Relaxed structures from a DFT study of a free-standing (11-20) film of 10 cation layers cut from wurtzite (P63mc) AlN; with 1 HF taken up on each face per 27 Å² cell

They can include metastable forms, forms that only their symmetry keeps from distorting, and reference structures, such as a clean host or a free molecule. Many lattices were held, and may come from another functional. Learned potentials proposed many of the starting structures, and made any amorphous part.

A film (20 Al, 2 F, 2 H and 20 N atoms), relaxed in r2SCAN+rVV10:
44
Lattice="4.9695 0 0 0 5.3723 0 0 0 30.7" pbc="T T F"
F 1.839 4.428 6.993
H 4.745 4.056 7.548
Al 2.435 3.603 8.33
N 1.869 1.882 8.445
N 4.33 3.615 8.376
Al 0.115 1.935 8.566
Al 2.462 0.936 9.881
N 4.361 0.931 9.916
Al 0.015 4.539 9.93
N 1.892 4.521 9.918
Al 0.006 1.817 11.494
N 1.896 1.809 11.489
Al 2.474 3.603 11.455
N 4.379 3.607 11.451
Al 2.482 0.908 13.023
N 4.38 0.907 13.022
Al 0 4.49 13.02
N 1.896 4.488 13.023
Al 0.001 1.8 14.576
N 1.897 1.799 14.579
Al 2.484 3.59 14.572
N 4.382 3.591 14.569
Al 2.487 0.9 16.122
N 4.382 0.901 16.119
Al 0 4.483 16.126
N 1.898 4.482 16.129
N 1.897 1.793 17.675
Al 4.968 1.792 17.675
Al 2.487 3.582 17.678
N 4.383 3.584 17.675
Al 2.493 0.883 19.203
N 4.384 0.892 19.209
N 1.897 4.466 19.247
Al 4.961 4.47 19.243
N 1.88 1.769 20.781
Al 4.951 1.764 20.817
Al 2.504 3.533 20.767
N 4.381 3.552 20.78
Al 2.605 0.764 22.131
N 4.359 0.817 22.253
N 1.851 4.457 22.321
Al 4.925 4.469 22.368
H 2.265 4.015 23.149
F 4.336 3.643 23.707

A film (20 Al, 2 F, 2 H and 20 N atoms), relaxed in r2SCAN+rVV10:
44
Lattice="4.9695 0 0 0 5.3723 0 0 0 30.7" pbc="T T F"
F 4.53 0.789 7.002
H 4.593 4.142 7.543
Al 0.063 1.738 8.299
N 1.862 1.832 8.432
N 4.366 3.561 8.359
Al 2.546 3.428 8.581
Al 2.492 0.917 9.874
N 4.384 0.908 9.894
Al 0.013 4.512 9.909
N 1.899 4.502 9.917
Al 0.014 1.793 11.442
N 4.387 3.59 11.441
N 1.91 1.793 11.476
Al 2.488 3.58 11.488
Al 2.495 0.901 13.013
N 4.391 0.901 13.003
Al 0.004 4.483 13.007
N 1.901 4.482 13.02
Al 0.008 1.792 14.556
N 1.905 1.792 14.567
Al 2.491 3.582 14.569
N 4.388 3.584 14.558
Al 2.493 0.894 16.111
N 4.389 0.896 16.105
Al 0.005 4.477 16.115
N 1.903 4.476 16.121
Al 0.004 1.787 17.662
N 1.902 1.787 17.664
Al 2.493 3.576 17.669
N 4.388 3.579 17.664
Al 2.499 0.877 19.193
N 4.39 0.886 19.197
N 1.903 4.46 19.236
Al 4.967 4.464 19.232
N 1.885 1.764 20.77
Al 4.956 1.758 20.806
Al 2.509 3.528 20.757
N 4.386 3.546 20.77
Al 2.61 0.759 22.12
N 4.364 0.812 22.242
N 1.856 4.451 22.311
Al 4.93 4.464 22.358
H 2.27 4.01 23.139
F 4.343 3.638 23.698

A film (20 Al, 2 F, 2 H and 20 N atoms), relaxed in r2SCAN+rVV10:
44
Lattice="4.9695 0 0 0 5.3723 0 0 0 30.7" pbc="T T F"
F 4.521 0.776 7.015
H 4.584 4.13 7.555
Al 0.054 1.726 8.312
N 1.853 1.82 8.443
N 4.358 3.549 8.371
Al 2.538 3.416 8.592
Al 2.485 0.906 9.885
N 4.376 0.897 9.907
Al 0.006 4.501 9.921
N 1.892 4.491 9.927
Al 0.007 1.783 11.455
N 1.903 1.783 11.487
Al 2.481 3.571 11.498
N 4.379 3.581 11.454
Al 2.488 0.893 13.025
N 4.385 0.893 13.019
N 1.895 4.474 13.028
Al 4.967 4.475 13.019
Al 0.002 1.785 14.572
N 1.898 1.786 14.578
Al 2.485 3.575 14.577
N 4.382 3.578 14.571
Al 2.485 0.889 16.122
N 4.382 0.892 16.129
Al 0.002 4.472 16.127
N 1.898 4.472 16.121
N 1.895 1.789 17.671
Al 4.968 1.79 17.68
Al 2.489 3.58 17.674
N 4.385 3.58 17.68
Al 2.481 0.886 19.201
N 4.38 0.896 19.246
Al 0.007 4.471 19.244
N 1.903 4.471 19.212
Al 0.006 1.817 20.778
N 1.892 1.807 20.772
Al 2.485 3.594 20.814
N 4.377 3.585 20.792
Al 2.538 0.733 22.107
N 4.358 0.865 22.329
N 1.854 4.508 22.256
Al 0.055 4.414 22.387
H 4.585 1.445 23.145
F 4.522 3.467 23.685
